Relaxed point defects in CuAlO2 (R-3m)

Each is one defect in a periodic cell, named by the atoms that it adds and removes. Nearby atoms may have rearranged, and its site needn't be the most stable one. Unless it was free, the lattice is the bulk crystal's, which may come from another functional.

One interstitial Ni atom (Al20Cu20NiO40, charge +2, atomic moments summing to 2 μB), loosely relaxed in r2SCAN:
81
Lattice="0 9.8551 0 7.1123 4.1063 -5.6476 -7.1123 4.1063 -5.6476" pbc="T T T"
O -0.02 8.207 -9.435
O -1.433 10.651 -9.432
O 1.425 10.671 -9.443
O -0.014 13.117 -9.441
O -1.43 15.579 -9.437
O 1.401 15.604 -9.443
Al -1.435 7.371 -8.476
Al 1.404 7.384 -8.471
Al -2.862 9.841 -8.475
Al -0.023 9.835 -8.464
Al 2.828 9.822 -8.459
Al -1.439 12.295 -8.483
Al 1.389 12.311 -8.456
Al -2.86 14.749 -8.51
Al -0.015 14.766 -8.478
Al 2.828 14.799 -8.46
O -2.844 6.524 -7.524
O -0.012 6.554 -7.511
O 2.831 6.571 -7.513
O -4.297 9.04 -7.52
O -1.447 9.012 -7.486
O 1.406 9.028 -7.511
O 4.262 9.028 -7.525
O -2.859 11.481 -7.508
O -0.009 11.473 -7.507
O 2.844 11.49 -7.528
O -4.279 13.94 -7.514
O -1.424 13.927 -7.51
O 1.419 13.951 -7.522
O 4.245 13.972 -7.493
Cu -2.496 5.963 -5.761
Cu -4.635 9.617 -5.757
Cu 0.039 6.547 -5.656
Cu 2.838 6.568 -5.652
Cu 1.416 9.024 -5.651
Cu 4.252 9.014 -5.658
Cu 7.047 9.026 -5.652
Cu 2.832 11.486 -5.651
Cu -5.819 11.659 -5.653
Cu -1.313 13.77 -5.654
Cu -4.29 13.913 -5.655
Cu 1.434 13.937 -5.654
Cu 4.239 4.108 -5.627
Cu 7.065 4.111 -5.649
Cu -5.739 6.534 -5.645
Cu 5.659 6.554 -5.646
Cu -1.445 9.017 -5.628
Cu -2.848 11.512 -5.65
Cu 0.013 11.457 -5.646
Cu 5.668 11.468 -5.64
Ni -3.604 7.768 -5.148
O -4.284 4.092 -3.796
O -1.424 4.074 -3.796
O 1.408 4.081 -3.791
O 4.251 4.088 -3.768
O -2.856 6.523 -3.827
O -0.023 6.556 -3.797
O 2.827 6.562 -3.794
O -4.305 9.037 -3.82
O -1.467 9.007 -3.772
O 1.398 9.018 -3.794
O 4.254 9.007 -3.797
O -2.86 11.48 -3.789
O -0.012 11.474 -3.786
O 2.826 11.478 -3.791
Al 1.403 5.734 -2.863
Al -2.857 3.273 -2.828
Al -0.005 3.265 -2.821
Al 2.831 3.264 -2.821
Al -1.416 5.718 -2.818
Al -0.006 8.197 -2.833
Al 2.83 8.196 -2.833
Al -1.435 10.678 -2.819
Al 1.412 10.655 -2.827
Al -2.823 8.225 -2.677
O -1.434 2.454 -1.86
O -0.007 4.912 -1.865
O -1.424 7.361 -1.855
O 1.4 7.387 -1.863
O -0.025 9.839 -1.863
O 1.415 2.445 -1.85

One interstitial Ni atom (Al20Cu20NiO40, charge +4, atomic moments summing to 4.2 μB), loosely relaxed in r2SCAN:
81
Lattice="0 9.8551 0 7.1123 4.1063 -5.6476 -7.1123 4.1063 -5.6476" pbc="T T T"
Cu 0.019 13.146 -11.263
O 1.423 10.642 -9.463
O -0.005 8.199 -9.434
O -1.41 10.682 -9.437
O 0.042 13.13 -9.41
O -1.414 15.601 -9.426
O 1.431 15.607 -9.426
Al -1.424 7.389 -8.453
Al 1.426 7.397 -8.466
Al -0.014 9.845 -8.455
Al 2.856 9.844 -8.45
Al -2.832 9.861 -8.494
Al -1.422 12.326 -8.468
Al -2.839 14.784 -8.458
Al 0.006 14.801 -8.455
Al 2.854 14.816 -8.451
Al 1.39 12.353 -8.304
O -2.843 6.574 -7.48
O 0.005 6.578 -7.482
O 2.849 6.59 -7.487
O -1.418 9.038 -7.493
O 1.421 9.046 -7.5
O 4.272 9.046 -7.49
O -4.241 9.067 -7.506
O -2.829 11.516 -7.493
O -0.009 11.487 -7.477
O 2.836 11.513 -7.506
O -4.261 13.961 -7.498
O -1.406 13.964 -7.49
O 1.439 13.993 -7.465
O 4.262 13.969 -7.501
Cu -6.031 5.975 -5.747
Cu -3.901 9.623 -5.745
Cu -1.386 4.126 -5.635
Cu 1.445 4.129 -5.606
Cu -2.818 6.563 -5.629
Cu 0.015 6.562 -5.632
Cu 2.845 6.581 -5.638
Cu 5.648 6.564 -5.641
Cu -1.365 9.046 -5.64
Cu 1.432 9.045 -5.645
Cu 4.265 9.051 -5.639
Cu -5.695 11.535 -5.637
Cu 0.001 11.496 -5.624
Cu 2.856 11.512 -5.637
Cu 5.674 11.487 -5.631
Cu -2.74 11.683 -5.638
Cu 7.009 13.784 -5.638
Cu -4.251 13.93 -5.643
Cu 4.249 13.946 -5.641
Ni -4.962 7.797 -5.121
O -4.258 4.109 -3.784
O -1.409 4.12 -3.778
O 1.435 4.109 -3.756
O 4.278 4.103 -3.788
O -2.856 6.585 -3.784
O 0.006 6.568 -3.78
O 2.856 6.584 -3.793
O -1.41 9.033 -3.786
O 1.431 9.031 -3.796
O 4.283 9.04 -3.79
O -4.23 9.061 -3.814
O -2.832 11.519 -3.784
O 0.001 11.494 -3.781
O 2.859 11.499 -3.786
Al -2.833 3.297 -2.812
Al 0.006 3.287 -2.808
Al 2.855 3.286 -2.799
Al -1.407 5.751 -2.803
Al 1.43 5.755 -2.806
Al -2.818 8.222 -2.8
Al 0.01 8.209 -2.819
Al 2.853 8.218 -2.817
Al -1.415 10.68 -2.815
Al 1.433 10.669 -2.844
O 1.416 2.44 -1.857
O -1.423 2.467 -1.842
O 0.013 4.929 -1.821
O -1.421 7.39 -1.839
O 1.43 7.399 -1.845
O -0.004 9.842 -1.844

One interstitial Ni atom (Al20Cu20NiO40), relaxed in r2SCAN:
81
Lattice="0 9.8551 0 7.1123 4.1063 -5.6476 -7.1123 4.1063 -5.6476" pbc="T T T"
O -0.006 8.205 -9.429
O -1.433 10.676 -9.429
O 1.383 10.65 -9.407
O 0.006 13.133 -9.418
O -1.406 15.592 -9.442
O 1.421 15.608 -9.427
Al -1.427 7.387 -8.483
Al 1.418 7.39 -8.472
Al -2.852 9.856 -8.482
Al -1.426 12.321 -8.475
Al -2.847 14.781 -8.488
Al -0.001 14.781 -8.471
Al -0.021 9.843 -8.444
Al 2.844 9.828 -8.437
Al 1.397 12.327 -8.437
Al 2.843 14.799 -8.447
O -2.818 6.549 -7.546
O 0.005 6.568 -7.509
O 2.844 6.576 -7.505
O -1.434 9.029 -7.514
O 1.413 9.025 -7.498
O 4.276 9.022 -7.496
O -4.269 9.069 -7.542
O -2.844 11.508 -7.512
O -0.014 11.492 -7.498
O 2.844 11.496 -7.527
O -4.268 13.968 -7.519
O -1.418 13.957 -7.511
O 1.42 13.971 -7.494
O 4.269 13.971 -7.496
Cu -2.468 6.332 -5.697
Cu -6.064 6.36 -5.699
Cu -4.277 9.469 -5.694
Cu 2.846 11.504 -5.654
Cu 1.429 4.104 -5.638
Cu 4.262 4.107 -5.64
Cu -4.265 4.221 -5.645
Cu 0.048 6.574 -5.645
Cu 2.847 6.589 -5.647
Cu 5.639 6.575 -5.647
Cu -7.009 8.973 -5.644
Cu -1.539 8.969 -5.64
Cu 1.406 9.027 -5.642
Cu 4.271 9.027 -5.641
Cu -2.832 11.547 -5.646
Cu -0.023 11.478 -5.645
Cu 5.714 11.486 -5.644
Cu -5.71 11.552 -5.647
Cu -1.393 13.911 -5.647
Cu 7.094 13.916 -5.647
Ni -4.258 7.387 -4.977
O -4.27 4.108 -3.768
O -1.419 4.098 -3.781
O 1.425 4.104 -3.786
O 4.263 4.104 -3.788
O -2.806 6.543 -3.753
O 0.007 6.57 -3.78
O 2.844 6.592 -3.794
O -1.432 9.028 -3.767
O 1.417 9.035 -3.788
O 4.269 9.035 -3.786
O -4.27 9.074 -3.754
O -2.849 11.502 -3.779
O -0.017 11.484 -3.795
O 2.843 11.499 -3.797
Al -2.844 3.283 -2.825
Al 0.003 3.279 -2.837
Al 2.846 3.283 -2.788
Al -1.403 5.737 -2.794
Al 1.427 5.751 -2.835
Al -2.822 8.221 -2.787
Al 0.002 8.215 -2.827
Al 2.843 8.223 -2.819
Al -1.423 10.676 -2.824
Al 1.423 10.674 -2.841
O 1.394 2.443 -1.899
O -1.429 2.462 -1.863
O 0.011 4.921 -1.868
O 1.421 7.402 -1.864
O -0.003 9.85 -1.864
O -1.408 7.386 -1.848

One interstitial Ni atom (Al20Cu20NiO40, charge -2), loosely relaxed in r2SCAN:
81
Lattice="0 9.8551 0 7.1123 4.1063 -5.6476 -7.1123 4.1063 -5.6476" pbc="T T T"
O -0.082 13.065 -9.466
O 1.379 15.589 -9.474
O -0.053 8.159 -9.439
O -1.498 10.594 -9.441
O 1.39 10.599 -9.424
O -1.482 15.548 -9.438
Al -1.476 7.334 -8.472
Al 1.373 7.34 -8.481
Al -2.891 9.789 -8.453
Al -0.055 9.788 -8.477
Al 2.8 9.791 -8.461
Al -1.469 12.253 -8.474
Al 1.369 12.252 -8.471
Al -0.052 14.72 -8.515
Al 2.797 14.712 -8.528
Al -2.885 14.715 -8.449
O 1.372 13.911 -7.696
O -0.064 11.414 -7.597
O -2.883 6.498 -7.498
O -0.05 6.515 -7.547
O 2.801 6.531 -7.535
O -4.286 8.997 -7.478
O -1.471 8.957 -7.518
O 1.378 8.966 -7.523
O 4.211 8.97 -7.495
O -2.883 11.446 -7.508
O 2.811 11.422 -7.522
O -4.307 13.884 -7.494
O -1.465 13.904 -7.531
O 4.207 13.896 -7.524
Cu 1.553 4.886 -5.915
Cu -0.35 10.964 -5.697
Cu -5.724 11.472 -5.663
Cu -5.699 6.46 -5.609
Cu -2.825 6.533 -5.63
Cu 5.602 6.479 -5.632
Cu -0.115 6.624 -5.642
Cu 2.912 6.72 -5.632
Ni -1.492 8.887 -5.641
Cu -4.175 8.967 -5.641
Cu 1.268 8.957 -5.64
Cu 4.2 9.016 -5.635
Cu 7.023 8.992 -5.637
Cu -2.853 11.372 -5.643
Cu 2.842 11.398 -5.64
Cu 5.602 11.445 -5.646
Cu -4.274 13.89 -5.638
Cu -1.306 13.879 -5.634
Cu 4.057 13.906 -5.643
Cu 7.055 13.887 -5.64
Cu 0.924 12.756 -5.172
O 4.204 4.032 -3.763
O -4.304 4.053 -3.784
O -2.883 6.485 -3.766
O -4.287 8.939 -3.804
O -1.47 8.951 -3.765
O 1.376 8.966 -3.756
O 4.209 8.974 -3.774
O -2.885 11.437 -3.775
O -1.463 4.033 -3.73
O -0.058 6.504 -3.743
O 2.813 6.533 -3.743
O -0.048 11.417 -3.694
O 2.802 11.418 -3.739
O 1.373 4.024 -3.581
Al -2.892 3.225 -2.829
Al 2.803 3.223 -2.762
Al -1.472 5.682 -2.809
Al 1.378 5.684 -2.807
Al -2.893 8.141 -2.826
Al -0.055 8.139 -2.821
Al 2.799 8.148 -2.803
Al -1.477 10.594 -2.808
Al 1.373 10.595 -2.788
Al -0.056 3.221 -2.703
O -1.482 7.328 -1.852
O 1.372 7.327 -1.857
O -1.495 2.39 -1.828
O 1.385 2.354 -1.792
O -0.079 4.89 -1.812
O -0.057 9.762 -1.841

One interstitial Ni atom (Al20Cu20NiO40, charge +1, atomic moments summing to 1 μB), loosely relaxed in r2SCAN:
81
Lattice="0 9.8551 0 7.1123 4.1063 -5.6476 -7.1123 4.1063 -5.6476" pbc="T T T"
O -0.019 8.198 -9.432
O -1.44 10.656 -9.431
O 1.401 10.656 -9.424
O -0.017 13.119 -9.441
O -1.428 15.579 -9.439
O 1.4 15.604 -9.439
Al -1.437 7.374 -8.472
Al 1.404 7.382 -8.468
Al -2.861 9.839 -8.471
Al -0.023 9.834 -8.463
Al 2.824 9.825 -8.469
Al -1.439 12.295 -8.483
Al 1.391 12.304 -8.467
Al -2.859 14.756 -8.507
Al -0.014 14.765 -8.477
Al 2.828 14.789 -8.462
O -2.841 6.525 -7.527
O -0.011 6.551 -7.511
O 2.83 6.563 -7.512
O -4.298 9.044 -7.526
O -1.439 9.017 -7.503
O 1.41 9.02 -7.508
O 4.26 9.021 -7.522
O -2.861 11.485 -7.511
O -0.014 11.48 -7.507
O 2.846 11.491 -7.532
O -4.276 13.943 -7.516
O -1.425 13.928 -7.513
O 1.414 13.95 -7.518
O 4.247 13.965 -7.496
Cu -2.49 5.973 -5.752
Cu 0.029 6.559 -5.652
Cu 2.839 6.568 -5.651
Cu 4.25 9.012 -5.657
Cu 7.06 9.017 -5.655
Cu -4.622 9.615 -5.75
Cu 2.832 11.486 -5.656
Cu -5.815 11.661 -5.651
Cu -1.319 13.767 -5.652
Cu -4.29 13.93 -5.655
Cu 1.426 13.937 -5.653
Cu 4.239 4.104 -5.631
Cu 7.083 4.118 -5.645
Cu -5.744 6.538 -5.648
Cu 5.671 6.555 -5.647
Cu -1.452 9.011 -5.637
Cu 1.405 9.021 -5.648
Cu -2.843 11.501 -5.649
Cu 0.001 11.451 -5.646
Cu 5.672 11.472 -5.645
Ni -3.615 7.758 -5.149
O -4.284 4.086 -3.792
O -1.425 4.071 -3.793
O 1.408 4.083 -3.791
O 4.247 4.086 -3.772
O -2.853 6.513 -3.812
O -0.02 6.557 -3.793
O 2.827 6.565 -3.793
O -4.311 9.043 -3.808
O -1.444 9.02 -3.76
O 1.405 9.023 -3.79
O 4.254 9.012 -3.796
O -2.861 11.48 -3.786
O -0.013 11.476 -3.786
O 2.827 11.48 -3.795
Al 1.404 5.736 -2.859
Al -2.857 3.269 -2.827
Al -0.005 3.262 -2.821
Al 2.832 3.265 -2.81
Al -1.422 5.721 -2.819
Al -0.008 8.205 -2.833
Al 2.83 8.2 -2.831
Al -1.431 10.672 -2.821
Al 1.413 10.661 -2.825
Al -2.824 8.222 -2.722
O 1.41 2.446 -1.862
O -1.436 2.451 -1.861
O -0.011 4.912 -1.87
O -1.426 7.365 -1.858
O 1.4 7.391 -1.865
O -0.013 9.843 -1.858

One interstitial Ni atom (Al38Cu38NiO76, charge -1, atomic moments summing to 0.8 μB), relaxed in r2SCAN:
153
Lattice="-9.9572 -7.3913 0 1.4225 -12.3188 0 -1.4225 -5.7488 11.2953" pbc="T T T"
Cu -7.102 -17.251 0.027
Cu -8.539 -14.761 0.027
Cu -5.676 -14.759 0.023
Cu -7.107 -12.315 0.004
Cu -4.26 -12.308 0.01
Cu -0.014 -9.853 0.014
Cu -2.85 -9.849 0.001
Cu -5.686 -4.925 0.005
O -8.531 -19.661 1.834
O -8.515 -9.875 1.826
O -1.425 -7.397 1.849
O -2.871 -4.943 1.836
O 0.009 -4.937 1.845
O -1.441 -2.469 1.822
O -7.105 -17.228 1.879
O -4.274 -17.241 1.863
O -8.525 -14.784 1.878
O -5.686 -14.777 1.879
O -2.852 -14.776 1.857
O -7.098 -12.329 1.862
O -4.262 -12.318 1.871
O -1.425 -12.306 1.856
O -5.688 -9.858 1.857
O -2.847 -9.855 1.861
O 0.002 -9.842 1.868
O -7.111 -7.385 1.851
O -4.281 -7.399 1.853
Al -8.533 -18.052 2.824
Al -5.682 -18.061 2.821
Al -7.107 -15.597 2.838
Al -4.26 -15.599 2.826
Al -8.536 -13.139 2.821
Al -5.684 -13.137 2.832
Al -2.835 -13.14 2.831
Al 0 -13.14 2.782
Al -9.965 -10.681 2.813
Al -7.112 -10.678 2.813
Al -4.268 -10.674 2.825
Al -1.424 -10.667 2.822
Al -8.532 -8.214 2.766
Al -5.695 -8.216 2.825
Al -2.852 -8.21 2.822
Al -0.005 -8.206 2.826
Al -4.269 -5.755 2.826
Al -1.435 -5.757 2.801
Al -2.846 -3.289 2.804
O -9.952 -9.017 3.644
O -1.443 -4.127 3.709
O -7.098 -18.868 3.775
O -8.536 -16.417 3.791
O -5.681 -16.415 3.793
O -2.85 -16.423 3.769
O -7.109 -13.957 3.792
O -4.26 -13.956 3.79
O -1.412 -13.96 3.766
O -8.522 -11.505 3.764
O -5.688 -11.494 3.785
O -2.844 -11.493 3.785
O -0.004 -11.484 3.773
O -7.122 -9.033 3.766
O -4.274 -9.039 3.774
O -1.427 -9.032 3.772
O -5.696 -6.572 3.773
O -2.859 -6.586 3.764
O -0.002 -6.571 3.766
Cu -8.328 -20.551 5.425
Cu -2.837 -16.504 5.646
Cu -10.059 -13.976 5.641
Cu -4.246 -13.965 5.649
Cu -8.456 -11.557 5.641
Cu -5.693 -11.486 5.647
Cu -2.844 -11.489 5.647
Cu -7.181 -9.015 5.645
Cu -4.245 -8.974 5.643
Cu -1.478 -8.955 5.643
Ni -2.899 -6.652 5.642
Cu -5.598 -6.565 5.648
Cu -1.751 -4.584 5.581
Cu -6.942 -18.704 5.658
Cu -8.545 -16.408 5.651
Cu -5.657 -16.398 5.653
Cu -7.12 -13.952 5.651
Cu -1.312 -13.988 5.651
Cu -0.065 -11.422 5.65
Cu -8.981 -22.55 6.09
O -9.965 -18.877 7.526
O -7.095 -18.858 7.533
O -4.274 -18.881 7.523
O -8.534 -16.421 7.512
O -5.688 -16.413 7.514
O -2.852 -16.418 7.524
O -9.957 -13.961 7.517
O -7.112 -13.96 7.512
O -4.268 -13.956 7.509
O -1.415 -13.959 7.541
O -8.531 -11.5 7.53
O -5.697 -11.495 7.509
O -2.849 -11.497 7.509
O -7.124 -9.026 7.524
O -4.278 -9.038 7.511
O -1.428 -9.038 7.514
O -2.86 -6.581 7.517
O -8.533 -21.342 7.645
O -0.005 -16.434 7.561
Al -7.109 -22.161 8.515
Al -8.533 -19.696 8.494
Al -5.685 -19.698 8.482
Al -1.432 -17.256 8.472
Al -9.965 -17.241 8.47
Al -7.11 -17.233 8.484
Al -4.267 -17.24 8.476
Al -8.541 -14.78 8.465
Al -5.689 -14.776 8.471
Al -2.847 -14.779 8.469
Al -9.961 -12.33 8.489
Al -7.114 -12.318 8.476
Al -4.273 -12.314 8.466
Al -1.429 -12.313 8.478
Al -2.853 -9.852 8.466
Al -5.695 -9.848 8.464
Al -4.269 -7.391 8.462
Al -1.435 -7.392 8.454
Al -0.013 -14.771 8.568
O -8.538 -18.053 9.438
O -2.851 -18.067 9.436
O -5.684 -18.047 9.447
O -9.962 -15.604 9.42
O -7.114 -15.594 9.431
O -4.273 -15.594 9.435
O -8.531 -13.147 9.435
O -5.693 -13.137 9.429
O -2.858 -13.133 9.429
O -7.107 -10.675 9.44
O -4.276 -10.677 9.422
O -1.436 -10.669 9.431
O -5.687 -8.209 9.432
O -2.851 -8.218 9.423
O -1.431 -5.765 9.433
O -8.529 -23.018 9.475
O -9.979 -20.5 9.476
O -7.091 -20.501 9.467
O -1.441 -15.606 9.456
Cu -4.269 -20.526 11.292
Cu -2.853 -18.063 11.293
Cu -0.005 -18.053 11.283
Cu -9.95 -15.614 11.274
Cu -7.113 -15.6 11.293
Cu -8.529 -13.142 11.291
Cu -5.697 -13.142 11.291
Cu -2.853 -13.141 11.288
Cu -4.286 -10.687 11.28
Cu -1.426 -10.676 11.288
Cu -2.858 -8.22 11.273
